Relaxed structures from a DFT study of an adlayer of OH on Si-terminated tetragonal MoSi2(112)

They can include metastable forms and reference structures, such as a clean host or a free molecule. Learned potentials proposed many of the starting structures, and made any amorphous part.

A slab (HMo24OSi60), relaxed in rev-vdW-DF2 with the first 48 atoms held:
86
Lattice="12.8556 0 0 -3.222 9.6417 0 0 0 25" pbc="T T F"
Si 3.178 3.18 6
Si 9.606 3.18 6
Si -0.039 6.394 6
Si 6.389 6.394 6
Si 3.172 9.608 6
Si 9.6 9.608 6
Si 5.609 2.397 6.673
Si 12.036 2.397 6.673
Si 2.392 5.611 6.673
Si 8.82 5.611 6.673
Si -0.825 8.825 6.673
Si 5.603 8.825 6.673
Mo 1.581 1.583 7.321
Mo 8.009 1.583 7.321
Mo 4.793 4.797 7.321
Mo 11.22 4.797 7.321
Mo 1.576 8.011 7.321
Mo 8.004 8.011 7.321
Si 3.982 0.769 7.968
Si 10.41 0.769 7.968
Si 0.765 3.983 7.968
Si 7.193 3.983 7.968
Si 3.977 7.197 7.968
Si 10.404 7.197 7.968
Si 3.196 3.199 8.641
Si 9.624 3.199 8.641
Si -0.02 6.413 8.641
Si 6.407 6.413 8.641
Si 3.191 9.627 8.641
Si 9.619 9.627 8.641
Mo 5.597 2.385 9.289
Mo 12.024 2.385 9.289
Mo 2.38 5.599 9.289
Mo 8.808 5.599 9.289
Mo -0.836 8.813 9.289
Mo 5.591 8.813 9.289
Si 1.57 1.571 9.937
Si 7.997 1.571 9.937
Si 4.781 4.785 9.937
Si 11.209 4.785 9.937
Si 1.564 7.999 9.937
Si 7.992 7.999 9.937
Si 4 0.787 10.609
Si 10.428 0.787 10.609
Si 0.784 4.001 10.609
Si 7.212 4.001 10.609
Si 3.995 7.215 10.609
Si 10.423 7.215 10.609
Mo 3.189 3.188 11.261
Mo 9.623 3.187 11.255
Mo -0.026 6.405 11.261
Mo 6.397 6.408 11.258
Mo 3.182 9.618 11.259
Mo 9.611 9.617 11.262
Si 12.032 2.405 11.846
Si 2.392 5.618 11.845
Si 8.825 5.617 11.843
Si -0.827 8.833 11.846
Si 5.6 8.835 11.843
Si 5.615 2.402 11.85
Si 1.591 1.568 12.725
Si 4.809 4.772 12.745
Si 11.227 4.785 12.734
Si 1.591 7.997 12.725
Si 8.009 7.997 12.729
Si 8.005 1.575 12.771
Mo 4.026 0.809 13.17
Mo 10.449 0.805 13.166
Mo 0.809 4.02 13.165
Mo 7.233 4.013 13.151
Mo -2.409 7.235 13.172
Mo 4.019 7.235 13.17
Si 3.199 9.593 13.847
Si 3.22 3.13 13.857
Si 9.642 3.152 13.856
Si 0.005 6.355 13.858
Si 6.425 6.356 13.858
Si 9.639 9.57 13.862
Si -0.598 2.292 14.312
Si 2.636 5.487 14.309
Si 8.977 5.532 14.306
Si -0.582 8.722 14.309
Si 5.788 8.746 14.311
Si 5.817 2.324 14.465
O 5.736 2.332 16.134
H 6.274 3.025 16.553

A slab (HMo24OSi60), relaxed in rev-vdW-DF2 with the first 48 atoms held:
86
Lattice="12.8556 0 0 -3.222 9.6417 0 0 0 25" pbc="T T F"
Si 3.178 3.18 6
Si 9.606 3.18 6
Si -0.039 6.394 6
Si 6.389 6.394 6
Si 3.172 9.608 6
Si 9.6 9.608 6
Si 5.609 2.397 6.673
Si 12.036 2.397 6.673
Si 2.392 5.611 6.673
Si 8.82 5.611 6.673
Si -0.825 8.825 6.673
Si 5.603 8.825 6.673
Mo 1.581 1.583 7.321
Mo 8.009 1.583 7.321
Mo 4.793 4.797 7.321
Mo 11.22 4.797 7.321
Mo 1.576 8.011 7.321
Mo 8.004 8.011 7.321
Si 3.982 0.769 7.968
Si 10.41 0.769 7.968
Si 0.765 3.983 7.968
Si 7.193 3.983 7.968
Si 3.977 7.197 7.968
Si 10.404 7.197 7.968
Si 3.196 3.199 8.641
Si 9.624 3.199 8.641
Si -0.02 6.413 8.641
Si 6.407 6.413 8.641
Si 3.191 9.627 8.641
Si 9.619 9.627 8.641
Mo 5.597 2.385 9.289
Mo 12.024 2.385 9.289
Mo 2.38 5.599 9.289
Mo 8.808 5.599 9.289
Mo -0.836 8.813 9.289
Mo 5.591 8.813 9.289
Si 1.57 1.571 9.937
Si 7.997 1.571 9.937
Si 4.781 4.785 9.937
Si 11.209 4.785 9.937
Si 1.564 7.999 9.937
Si 7.992 7.999 9.937
Si 4 0.787 10.609
Si 10.428 0.787 10.609
Si 0.784 4.001 10.609
Si 7.212 4.001 10.609
Si 3.995 7.215 10.609
Si 10.423 7.215 10.609
Mo 3.196 3.187 11.256
Mo 9.617 3.188 11.26
Mo -0.031 6.408 11.259
Mo 6.401 6.405 11.26
Mo 3.184 9.616 11.262
Mo 9.61 9.618 11.259
Si 5.605 2.405 11.845
Si 2.398 5.618 11.842
Si 8.819 5.619 11.844
Si -0.827 8.835 11.842
Si 5.601 8.833 11.847
Si 12.043 2.4 11.852
Si 8.018 1.567 12.725
Si 4.799 4.785 12.735
Si 11.237 4.773 12.744
Si 1.581 7.998 12.729
Si 8.018 7.997 12.725
Si 1.579 1.576 12.772
Mo 4.022 0.805 13.166
Mo 10.453 0.809 13.173
Mo 0.804 4.012 13.15
Mo 7.237 4.02 13.164
Mo -2.409 7.237 13.169
Mo 4.018 7.235 13.173
Si 9.628 9.597 13.844
Si 9.647 3.132 13.852
Si 3.212 3.154 13.859
Si -0.003 6.356 13.86
Si 6.433 6.354 13.858
Si 3.212 9.571 13.861
Si 5.828 2.295 14.312
Si 2.542 5.538 14.304
Si 9.066 5.488 14.309
Si -0.643 8.749 14.31
Si 5.846 8.719 14.311
Si -0.605 2.343 14.475
O -0.642 2.419 16.14
H 11.623 1.783 16.578

A slab (H4Mo24O4Si60), relaxed in rev-vdW-DF2 with the first 48 atoms held:
92
Lattice="12.8556 0 0 -3.222 9.6417 0 0 0 25" pbc="T T F"
Si 3.178 3.18 6
Si 9.606 3.18 6
Si -0.039 6.394 6
Si 6.389 6.394 6
Si 3.172 9.608 6
Si 9.6 9.608 6
Si 5.609 2.397 6.673
Si 12.036 2.397 6.673
Si 2.392 5.611 6.673
Si 8.82 5.611 6.673
Si -0.825 8.825 6.673
Si 5.603 8.825 6.673
Mo 1.581 1.583 7.321
Mo 8.009 1.583 7.321
Mo 4.793 4.797 7.321
Mo 11.22 4.797 7.321
Mo 1.576 8.011 7.321
Mo 8.004 8.011 7.321
Si 3.982 0.769 7.968
Si 10.41 0.769 7.968
Si 0.765 3.983 7.968
Si 7.193 3.983 7.968
Si 3.977 7.197 7.968
Si 10.404 7.197 7.968
Si 3.196 3.199 8.641
Si 9.624 3.199 8.641
Si -0.02 6.413 8.641
Si 6.407 6.413 8.641
Si 3.191 9.627 8.641
Si 9.619 9.627 8.641
Mo 5.597 2.385 9.289
Mo 12.024 2.385 9.289
Mo 2.38 5.599 9.289
Mo 8.808 5.599 9.289
Mo -0.836 8.813 9.289
Mo 5.591 8.813 9.289
Si 1.57 1.571 9.937
Si 7.997 1.571 9.937
Si 4.781 4.785 9.937
Si 11.209 4.785 9.937
Si 1.564 7.999 9.937
Si 7.992 7.999 9.937
Si 4 0.787 10.609
Si 10.428 0.787 10.609
Si 0.784 4.001 10.609
Si 7.212 4.001 10.609
Si 3.995 7.215 10.609
Si 10.423 7.215 10.609
Mo -0.023 6.412 11.248
Mo 6.405 6.412 11.248
Mo 3.197 3.191 11.251
Mo 9.625 3.191 11.251
Mo 3.183 9.624 11.251
Mo 9.611 9.624 11.251
Si -0.814 8.83 11.841
Si 5.614 8.83 11.841
Si 5.612 2.403 11.852
Si 12.04 2.403 11.852
Si 2.398 5.618 11.852
Si 8.826 5.618 11.852
Si 1.564 1.583 12.758
Si 7.992 1.583 12.758
Si 4.78 4.783 12.788
Si 11.208 4.783 12.788
Si 1.579 7.995 12.757
Si 8.007 7.995 12.757
Mo 0.797 4.013 13.132
Mo 7.225 4.013 13.132
Mo 4.023 0.808 13.171
Mo 10.451 0.808 13.171
Mo 4.011 7.224 13.151
Mo 10.438 7.224 13.151
Si 3.162 3.171 13.842
Si 9.59 3.171 13.842
Si -0.031 6.369 13.841
Si 6.396 6.369 13.841
Si 3.163 9.614 13.844
Si 9.591 9.614 13.844
Si -0.796 8.871 14.292
Si 5.632 8.871 14.292
Si -0.768 2.486 14.47
Si 5.66 2.486 14.47
Si 2.457 5.625 14.457
Si 8.885 5.625 14.457
O -0.788 2.448 16.139
O 5.64 2.449 16.139
O 2.382 5.592 16.13
O 8.812 5.592 16.13
H -0.146 3.053 16.549
H 6.283 3.054 16.549
H 2.992 6.208 16.572
H 9.421 6.207 16.572

A slab (H4Mo24O4Si60), relaxed in rev-vdW-DF2 with the first 48 atoms held:
92
Lattice="12.8556 0 0 -3.222 9.6417 0 0 0 25" pbc="T T F"
Si 3.178 3.18 6
Si 9.606 3.18 6
Si -0.039 6.394 6
Si 6.389 6.394 6
Si 3.172 9.608 6
Si 9.6 9.608 6
Si 5.609 2.397 6.673
Si 12.036 2.397 6.673
Si 2.392 5.611 6.673
Si 8.82 5.611 6.673
Si -0.825 8.825 6.673
Si 5.603 8.825 6.673
Mo 1.581 1.583 7.321
Mo 8.009 1.583 7.321
Mo 4.793 4.797 7.321
Mo 11.22 4.797 7.321
Mo 1.576 8.011 7.321
Mo 8.004 8.011 7.321
Si 3.982 0.769 7.968
Si 10.41 0.769 7.968
Si 0.765 3.983 7.968
Si 7.193 3.983 7.968
Si 3.977 7.197 7.968
Si 10.404 7.197 7.968
Si 3.196 3.199 8.641
Si 9.624 3.199 8.641
Si -0.02 6.413 8.641
Si 6.407 6.413 8.641
Si 3.191 9.627 8.641
Si 9.619 9.627 8.641
Mo 5.597 2.385 9.289
Mo 12.024 2.385 9.289
Mo 2.38 5.599 9.289
Mo 8.808 5.599 9.289
Mo -0.836 8.813 9.289
Mo 5.591 8.813 9.289
Si 1.57 1.571 9.937
Si 7.997 1.571 9.937
Si 4.781 4.785 9.937
Si 11.209 4.785 9.937
Si 1.564 7.999 9.937
Si 7.992 7.999 9.937
Si 4 0.787 10.609
Si 10.428 0.787 10.609
Si 0.784 4.001 10.609
Si 7.212 4.001 10.609
Si 3.995 7.215 10.609
Si 10.423 7.215 10.609
Mo 9.624 3.199 11.246
Mo 6.398 6.413 11.247
Mo 9.619 9.624 11.248
Mo 3.195 3.191 11.252
Mo -0.021 6.411 11.251
Mo 3.185 9.62 11.253
Si 2.396 5.624 11.844
Si -0.816 8.827 11.844
Si 5.613 2.405 11.855
Si 12.04 2.403 11.855
Si 8.831 5.617 11.851
Si 5.613 8.829 11.854
Si 1.574 8.008 12.737
Si 1.563 1.587 12.754
Si 7.998 1.567 12.778
Si 4.798 4.778 12.751
Si 11.205 4.788 12.793
Si 7.991 7.995 12.782
Mo 10.44 0.8 13.134
Mo 0.795 4.013 13.147
Mo 7.229 4.013 13.129
Mo 4.024 0.81 13.169
Mo 4.022 7.237 13.171
Mo 10.433 7.228 13.151
Si 3.19 3.151 13.85
Si 9.581 3.167 13.837
Si 6.386 6.378 13.833
Si 3.18 9.598 13.837
Si 9.565 9.619 13.844
Si -0.037 6.39 13.851
Si 2.505 5.582 14.295
Si -0.835 8.907 14.294
Si 5.772 2.392 14.472
Si -0.818 2.494 14.467
Si 8.836 5.667 14.456
Si 5.695 8.908 14.479
O 5.706 2.38 16.14
O -0.779 2.51 16.133
O 8.785 5.608 16.129
O 5.731 8.925 16.148
H 11.438 1.918 16.57
H 6.317 3.012 16.559
H 9.422 6.195 16.572
H 5.116 8.317 16.596

A slab (H4Mo24O4Si60), relaxed in rev-vdW-DF2 with the first 48 atoms held:
92
Lattice="12.8556 0 0 -3.222 9.6417 0 0 0 25" pbc="T T F"
Si 3.178 3.18 6
Si 9.606 3.18 6
Si -0.039 6.394 6
Si 6.389 6.394 6
Si 3.172 9.608 6
Si 9.6 9.608 6
Si 5.609 2.397 6.673
Si 12.036 2.397 6.673
Si 2.392 5.611 6.673
Si 8.82 5.611 6.673
Si -0.825 8.825 6.673
Si 5.603 8.825 6.673
Mo 1.581 1.583 7.321
Mo 8.009 1.583 7.321
Mo 4.793 4.797 7.321
Mo 11.22 4.797 7.321
Mo 1.576 8.011 7.321
Mo 8.004 8.011 7.321
Si 3.982 0.769 7.968
Si 10.41 0.769 7.968
Si 0.765 3.983 7.968
Si 7.193 3.983 7.968
Si 3.977 7.197 7.968
Si 10.404 7.197 7.968
Si 3.196 3.199 8.641
Si 9.624 3.199 8.641
Si -0.02 6.413 8.641
Si 6.407 6.413 8.641
Si 3.191 9.627 8.641
Si 9.619 9.627 8.641
Mo 5.597 2.385 9.289
Mo 12.024 2.385 9.289
Mo 2.38 5.599 9.289
Mo 8.808 5.599 9.289
Mo -0.836 8.813 9.289
Mo 5.591 8.813 9.289
Si 1.57 1.571 9.937
Si 7.997 1.571 9.937
Si 4.781 4.785 9.937
Si 11.209 4.785 9.937
Si 1.564 7.999 9.937
Si 7.992 7.999 9.937
Si 4 0.787 10.609
Si 10.428 0.787 10.609
Si 0.784 4.001 10.609
Si 7.212 4.001 10.609
Si 3.995 7.215 10.609
Si 10.423 7.215 10.609
Mo 9.625 3.199 11.247
Mo 6.398 6.413 11.248
Mo 9.62 9.623 11.248
Mo 3.195 3.191 11.251
Mo -0.021 6.41 11.251
Mo 3.184 9.62 11.254
Si 2.394 5.624 11.844
Si -0.817 8.828 11.844
Si 5.613 2.405 11.856
Si 12.041 2.403 11.853
Si 8.829 5.618 11.851
Si 5.613 8.83 11.852
Si 1.575 8.008 12.74
Si 1.562 1.586 12.754
Si 8.001 1.566 12.782
Si 4.799 4.778 12.754
Si 11.207 4.786 12.79
Si 7.99 7.993 12.785
Mo 10.442 0.799 13.131
Mo 0.797 4.012 13.149
Mo 7.228 4.012 13.13
Mo 4.023 0.81 13.169
Mo 4.022 7.238 13.168
Mo 10.433 7.226 13.152
Si 3.192 3.148 13.848
Si 9.586 3.164 13.839
Si -0.033 6.388 13.85
Si 6.388 6.375 13.837
Si 3.182 9.597 13.841
Si 9.568 9.614 13.843
Si 2.518 5.574 14.293
Si -0.822 8.893 14.296
Si 5.773 2.389 14.474
Si -0.817 2.466 14.453
Si 8.853 5.649 14.456
Si 5.7 8.875 14.473
O 5.7 2.388 16.141
O 12.008 2.405 16.128
O 8.805 5.591 16.129
O 5.667 8.833 16.14
H -0.208 2.995 16.561
H 6.279 3.051 16.558
H 9.384 6.234 16.571
H 6.248 9.492 16.56

A slab (H4Mo24O4Si60), relaxed in rev-vdW-DF2 with the first 48 atoms held:
92
Lattice="12.8556 0 0 -3.222 9.6417 0 0 0 25" pbc="T T F"
Si 3.178 3.18 6
Si 9.606 3.18 6
Si -0.039 6.394 6
Si 6.389 6.394 6
Si 3.172 9.608 6
Si 9.6 9.608 6
Si 5.609 2.397 6.673
Si 12.036 2.397 6.673
Si 2.392 5.611 6.673
Si 8.82 5.611 6.673
Si -0.825 8.825 6.673
Si 5.603 8.825 6.673
Mo 1.581 1.583 7.321
Mo 8.009 1.583 7.321
Mo 4.793 4.797 7.321
Mo 11.22 4.797 7.321
Mo 1.576 8.011 7.321
Mo 8.004 8.011 7.321
Si 3.982 0.769 7.968
Si 10.41 0.769 7.968
Si 0.765 3.983 7.968
Si 7.193 3.983 7.968
Si 3.977 7.197 7.968
Si 10.404 7.197 7.968
Si 3.196 3.199 8.641
Si 9.624 3.199 8.641
Si -0.02 6.413 8.641
Si 6.407 6.413 8.641
Si 3.191 9.627 8.641
Si 9.619 9.627 8.641
Mo 5.597 2.385 9.289
Mo 12.024 2.385 9.289
Mo 2.38 5.599 9.289
Mo 8.808 5.599 9.289
Mo -0.836 8.813 9.289
Mo 5.591 8.813 9.289
Si 1.57 1.571 9.937
Si 7.997 1.571 9.937
Si 4.781 4.785 9.937
Si 11.209 4.785 9.937
Si 1.564 7.999 9.937
Si 7.992 7.999 9.937
Si 4 0.787 10.609
Si 10.428 0.787 10.609
Si 0.784 4.001 10.609
Si 7.212 4.001 10.609
Si 3.995 7.215 10.609
Si 10.423 7.215 10.609
Mo 9.624 3.199 11.246
Mo 6.398 6.413 11.248
Mo 9.619 9.624 11.249
Mo 3.195 3.191 11.252
Mo -0.021 6.411 11.25
Mo 3.184 9.62 11.253
Si 2.392 5.624 11.843
Si -0.816 8.83 11.844
Si 5.613 2.405 11.857
Si 12.041 2.403 11.853
Si 8.829 5.617 11.853
Si 5.614 8.829 11.852
Si 1.575 8.008 12.736
Si 1.561 1.585 12.753
Si 8.002 1.566 12.774
Si 4.799 4.778 12.751
Si 11.206 4.787 12.793
Si 7.989 7.995 12.789
Mo 10.44 0.799 13.131
Mo 0.795 4.013 13.148
Mo 7.229 4.013 13.132
Mo 10.433 7.227 13.149
Mo 4.023 0.809 13.172
Mo 4.022 7.238 13.167
Si 3.19 3.147 13.848
Si 9.582 3.164 13.837
Si -0.034 6.388 13.85
Si 6.386 6.376 13.837
Si 3.184 9.597 13.835
Si 9.568 9.616 13.846
Si 2.529 5.565 14.292
Si -0.82 8.887 14.297
Si 5.795 2.399 14.48
Si -0.825 2.47 14.454
Si 8.863 5.669 14.468
Si 5.688 8.884 14.473
O 12.001 2.417 16.127
O 5.78 2.454 16.149
O 8.906 5.684 16.134
O 5.646 8.842 16.14
H 5.219 1.798 16.596
H -0.285 3.075 16.56
H 8.287 5.074 16.573
H 6.269 9.458 16.566

A slab (H6Mo24O6Si60), relaxed in rev-vdW-DF2 with the first 48 atoms held:
96
Lattice="12.8556 0 0 -3.222 9.6417 0 0 0 25" pbc="T T F"
Si 3.178 3.18 6
Si 9.606 3.18 6
Si -0.039 6.394 6
Si 6.389 6.394 6
Si 3.172 9.608 6
Si 9.6 9.608 6
Si 5.609 2.397 6.673
Si 12.036 2.397 6.673
Si 2.392 5.611 6.673
Si 8.82 5.611 6.673
Si -0.825 8.825 6.673
Si 5.603 8.825 6.673
Mo 1.581 1.583 7.321
Mo 8.009 1.583 7.321
Mo 4.793 4.797 7.321
Mo 11.22 4.797 7.321
Mo 1.576 8.011 7.321
Mo 8.004 8.011 7.321
Si 3.982 0.769 7.968
Si 10.41 0.769 7.968
Si 0.765 3.983 7.968
Si 7.193 3.983 7.968
Si 3.977 7.197 7.968
Si 10.404 7.197 7.968
Si 3.196 3.199 8.641
Si 9.624 3.199 8.641
Si -0.02 6.413 8.641
Si 6.407 6.413 8.641
Si 3.191 9.627 8.641
Si 9.619 9.627 8.641
Mo 5.597 2.385 9.289
Mo 12.024 2.385 9.289
Mo 2.38 5.599 9.289
Mo 8.808 5.599 9.289
Mo -0.836 8.813 9.289
Mo 5.591 8.813 9.289
Si 1.57 1.571 9.937
Si 7.997 1.571 9.937
Si 4.781 4.785 9.937
Si 11.209 4.785 9.937
Si 1.564 7.999 9.937
Si 7.992 7.999 9.937
Si 4 0.787 10.609
Si 10.428 0.787 10.609
Si 0.784 4.001 10.609
Si 7.212 4.001 10.609
Si 3.995 7.215 10.609
Si 10.423 7.215 10.609
Mo 3.196 3.199 11.246
Mo 9.623 3.199 11.246
Mo -0.021 6.412 11.246
Mo 6.407 6.413 11.246
Mo 3.19 9.626 11.246
Mo 9.618 9.627 11.246
Si 5.616 2.406 11.86
Si 12.045 2.405 11.86
Si 2.401 5.619 11.86
Si 8.828 5.62 11.86
Si -0.817 8.834 11.86
Si 5.612 8.833 11.86
Si 1.569 1.569 12.779
Si 7.995 1.569 12.778
Si 4.78 4.783 12.779
Si 11.206 4.783 12.778
Si 1.562 7.995 12.779
Si 7.99 7.998 12.779
Mo 4.016 0.801 13.134
Mo 10.442 0.802 13.135
Mo 0.799 4.015 13.134
Mo 7.227 4.015 13.135
Mo 4.01 7.229 13.135
Mo 10.438 7.229 13.134
Si 3.158 3.16 13.835
Si 9.584 3.159 13.837
Si -0.061 6.372 13.837
Si 6.37 6.374 13.836
Si 3.151 9.585 13.836
Si 9.58 9.588 13.836
Si 5.665 2.448 14.463
Si -0.77 2.455 14.464
Si 2.442 5.669 14.464
Si 8.876 5.664 14.464
Si -0.768 8.877 14.463
Si 5.65 8.885 14.464
O 5.611 2.396 16.135
O 12.039 2.402 16.136
O 2.392 5.615 16.135
O 8.826 5.614 16.136
O -0.819 8.828 16.135
O 5.601 8.832 16.136
H -0.199 3.019 16.566
H 6.223 3.017 16.568
H 3.007 6.234 16.567
H 9.441 6.235 16.566
H 6.219 9.449 16.567
H -0.206 9.451 16.564

A slab (H6Mo24O6Si60), relaxed in rev-vdW-DF2 with the first 48 atoms held:
96
Lattice="12.8556 0 0 -3.222 9.6417 0 0 0 25" pbc="T T F"
Si 3.178 3.18 6
Si 9.606 3.18 6
Si -0.039 6.394 6
Si 6.389 6.394 6
Si 3.172 9.608 6
Si 9.6 9.608 6
Si 5.609 2.397 6.673
Si 12.036 2.397 6.673
Si 2.392 5.611 6.673
Si 8.82 5.611 6.673
Si -0.825 8.825 6.673
Si 5.603 8.825 6.673
Mo 1.581 1.583 7.321
Mo 8.009 1.583 7.321
Mo 4.793 4.797 7.321
Mo 11.22 4.797 7.321
Mo 1.576 8.011 7.321
Mo 8.004 8.011 7.321
Si 3.982 0.769 7.968
Si 10.41 0.769 7.968
Si 0.765 3.983 7.968
Si 7.193 3.983 7.968
Si 3.977 7.197 7.968
Si 10.404 7.197 7.968
Si 3.196 3.199 8.641
Si 9.624 3.199 8.641
Si -0.02 6.413 8.641
Si 6.407 6.413 8.641
Si 3.191 9.627 8.641
Si 9.619 9.627 8.641
Mo 5.597 2.385 9.289
Mo 12.024 2.385 9.289
Mo 2.38 5.599 9.289
Mo 8.808 5.599 9.289
Mo -0.836 8.813 9.289
Mo 5.591 8.813 9.289
Si 1.57 1.571 9.937
Si 7.997 1.571 9.937
Si 4.781 4.785 9.937
Si 11.209 4.785 9.937
Si 1.564 7.999 9.937
Si 7.992 7.999 9.937
Si 4 0.787 10.609
Si 10.428 0.787 10.609
Si 0.784 4.001 10.609
Si 7.212 4.001 10.609
Si 3.995 7.215 10.609
Si 10.423 7.215 10.609
Mo 6.403 6.396 11.242
Mo 3.179 9.622 11.239
Mo 9.611 9.63 11.248
Mo 3.19 3.195 11.254
Mo 9.62 3.194 11.253
Mo -0.022 6.41 11.252
Si 5.636 2.391 11.845
Si 12.038 2.395 11.869
Si 2.385 5.603 11.858
Si 8.821 5.633 11.852
Si -0.812 8.832 11.852
Si 5.606 8.834 11.95
Si 8.011 1.577 12.722
Si 4.78 4.811 12.725
Si 7.997 8.003 12.746
Si 1.572 1.573 12.758
Si 11.213 4.788 12.759
Si 1.568 8.017 12.772
Mo -2.404 7.224 13.128
Mo 3.995 7.218 13.109
Mo 4.008 0.804 13.153
Mo 10.465 0.822 13.175
Mo 0.79 4.013 13.159
Mo 7.229 4.03 13.165
Si 6.394 0.038 13.825
Si 3.11 3.206 13.848
Si 9.596 3.175 13.812
Si -0.059 6.396 13.837
Si 6.442 6.398 13.823
Si 9.593 9.582 13.814
Si 5.494 2.606 14.293
Si -0.773 2.476 14.476
Si 8.997 5.615 14.472
Si 2.38 5.816 14.457
Si -0.819 8.921 14.462
Si 5.074 8.316 14.979
O 6.287 9.52 15.056
H 9.867 0.099 15.937
O 11.923 2.294 16.142
O 8.99 5.681 16.143
O 2.531 5.905 16.137
O -0.799 8.921 16.133
H -1.46 8.337 16.546
H 8.362 5.084 16.586
O 4.814 8.06 16.588
H -0.298 2.803 16.674
H 1.876 5.414 16.662
H 4.111 7.398 16.75

A slab (H6Mo24O6Si60), relaxed in rev-vdW-DF2 with the first 48 atoms held:
96
Lattice="12.8556 0 0 -3.222 9.6417 0 0 0 25" pbc="T T F"
Si 3.178 3.18 6
Si 9.606 3.18 6
Si -0.039 6.394 6
Si 6.389 6.394 6
Si 3.172 9.608 6
Si 9.6 9.608 6
Si 5.609 2.397 6.673
Si 12.036 2.397 6.673
Si 2.392 5.611 6.673
Si 8.82 5.611 6.673
Si -0.825 8.825 6.673
Si 5.603 8.825 6.673
Mo 1.581 1.583 7.321
Mo 8.009 1.583 7.321
Mo 4.793 4.797 7.321
Mo 11.22 4.797 7.321
Mo 1.576 8.011 7.321
Mo 8.004 8.011 7.321
Si 3.982 0.769 7.968
Si 10.41 0.769 7.968
Si 0.765 3.983 7.968
Si 7.193 3.983 7.968
Si 3.977 7.197 7.968
Si 10.404 7.197 7.968
Si 3.196 3.199 8.641
Si 9.624 3.199 8.641
Si -0.02 6.413 8.641
Si 6.407 6.413 8.641
Si 3.191 9.627 8.641
Si 9.619 9.627 8.641
Mo 5.597 2.385 9.289
Mo 12.024 2.385 9.289
Mo 2.38 5.599 9.289
Mo 8.808 5.599 9.289
Mo -0.836 8.813 9.289
Mo 5.591 8.813 9.289
Si 1.57 1.571 9.937
Si 7.997 1.571 9.937
Si 4.781 4.785 9.937
Si 11.209 4.785 9.937
Si 1.564 7.999 9.937
Si 7.992 7.999 9.937
Si 4 0.787 10.609
Si 10.428 0.787 10.609
Si 0.784 4.001 10.609
Si 7.212 4.001 10.609
Si 3.995 7.215 10.609
Si 10.423 7.215 10.609
Mo 3.195 3.199 11.246
Mo 9.623 3.199 11.246
Mo -0.021 6.413 11.246
Mo 6.407 6.413 11.246
Mo 3.19 9.627 11.246
Mo 9.618 9.627 11.246
Si 5.616 2.405 11.86
Si 12.044 2.406 11.863
Si 2.399 5.62 11.864
Si 8.828 5.619 11.86
Si -0.817 8.833 11.86
Si 5.611 8.834 11.864
Si 1.568 1.57 12.776
Si 7.994 1.571 12.778
Si 4.779 4.784 12.776
Si 11.205 4.785 12.778
Si 1.56 7.999 12.777
Si 7.99 7.997 12.776
Mo 4.013 0.802 13.133
Mo 10.442 0.802 13.137
Mo 0.797 4.016 13.137
Mo 7.225 4.016 13.133
Mo 4.008 7.229 13.137
Mo 10.436 7.23 13.133
Si 3.155 3.16 13.834
Si 9.583 3.16 13.834
Si -0.061 6.375 13.834
Si 6.366 6.374 13.834
Si 3.15 9.588 13.834
Si 9.578 9.587 13.834
Si -0.753 2.466 14.475
Si 5.657 2.453 14.464
Si 2.457 5.68 14.476
Si 8.869 5.666 14.464
Si -0.776 8.88 14.464
Si 5.669 8.894 14.475
O 5.6 2.399 16.136
O -0.734 2.481 16.144
O 8.815 5.612 16.135
O 2.477 5.695 16.145
O -0.831 8.826 16.135
O 5.688 8.909 16.144
H 11.513 1.859 16.58
H 6.217 3.012 16.573
H 1.868 5.072 16.58
H 9.431 6.226 16.571
H 5.081 8.286 16.58
H -0.215 9.441 16.572

A slab (H6Mo24O6Si60), relaxed in rev-vdW-DF2 with the first 48 atoms held:
96
Lattice="12.8556 0 0 -3.222 9.6417 0 0 0 25" pbc="T T F"
Si 3.178 3.18 6
Si 9.606 3.18 6
Si -0.039 6.394 6
Si 6.389 6.394 6
Si 3.172 9.608 6
Si 9.6 9.608 6
Si 5.609 2.397 6.673
Si 12.036 2.397 6.673
Si 2.392 5.611 6.673
Si 8.82 5.611 6.673
Si -0.825 8.825 6.673
Si 5.603 8.825 6.673
Mo 1.581 1.583 7.321
Mo 8.009 1.583 7.321
Mo 4.793 4.797 7.321
Mo 11.22 4.797 7.321
Mo 1.576 8.011 7.321
Mo 8.004 8.011 7.321
Si 3.982 0.769 7.968
Si 10.41 0.769 7.968
Si 0.765 3.983 7.968
Si 7.193 3.983 7.968
Si 3.977 7.197 7.968
Si 10.404 7.197 7.968
Si 3.196 3.199 8.641
Si 9.624 3.199 8.641
Si -0.02 6.413 8.641
Si 6.407 6.413 8.641
Si 3.191 9.627 8.641
Si 9.619 9.627 8.641
Mo 5.597 2.385 9.289
Mo 12.024 2.385 9.289
Mo 2.38 5.599 9.289
Mo 8.808 5.599 9.289
Mo -0.836 8.813 9.289
Mo 5.591 8.813 9.289
Si 1.57 1.571 9.937
Si 7.997 1.571 9.937
Si 4.781 4.785 9.937
Si 11.209 4.785 9.937
Si 1.564 7.999 9.937
Si 7.992 7.999 9.937
Si 4 0.787 10.609
Si 10.428 0.787 10.609
Si 0.784 4.001 10.609
Si 7.212 4.001 10.609
Si 3.995 7.215 10.609
Si 10.423 7.215 10.609
Mo 3.198 3.19 11.25
Mo -0.026 6.401 11.238
Mo 9.609 9.623 11.241
Mo 9.62 3.198 11.252
Mo 6.397 6.409 11.254
Mo 3.186 9.622 11.252
Si 2.383 5.643 11.842
Si -0.8 2.402 11.853
Si 5.608 2.397 11.87
Si 8.82 5.603 11.855
Si 5.616 8.829 11.851
Si -0.82 8.827 11.952
Si 1.57 1.579 12.726
Si 4.804 4.781 12.725
Si 1.567 8.011 12.727
Si 8.005 1.573 12.762
Si 11.216 4.796 12.772
Si 7.992 8.007 12.778
Mo 10.435 0.801 13.131
Mo 0.796 4.023 13.149
Mo 10.42 7.219 13.11
Mo 4.037 0.82 13.177
Mo 7.225 4.011 13.159
Mo 4.031 7.236 13.165
Si 12.8 0.026 13.822
Si 3.181 3.132 13.82
Si 9.579 3.182 13.837
Si 0.024 6.404 13.824
Si 6.39 6.385 13.838
Si 3.184 9.587 13.813
Si 2.612 5.502 14.293
Si 5.759 2.387 14.477
Si 11.988 2.518 14.454
Si 8.867 5.748 14.457
Si 5.676 8.921 14.473
Si -1.346 8.293 14.981
O -0.138 9.505 15.057
H 3.312 0.212 15.939
O 5.558 2.243 16.144
O 12.016 2.502 16.126
O 9.012 5.851 16.136
O 5.667 8.916 16.143
H -0.19 3.114 16.512
H 5.015 8.319 16.549
O -1.602 8.047 16.591
H 6.195 2.747 16.677
H 8.434 5.275 16.664
H -2.313 7.394 16.759
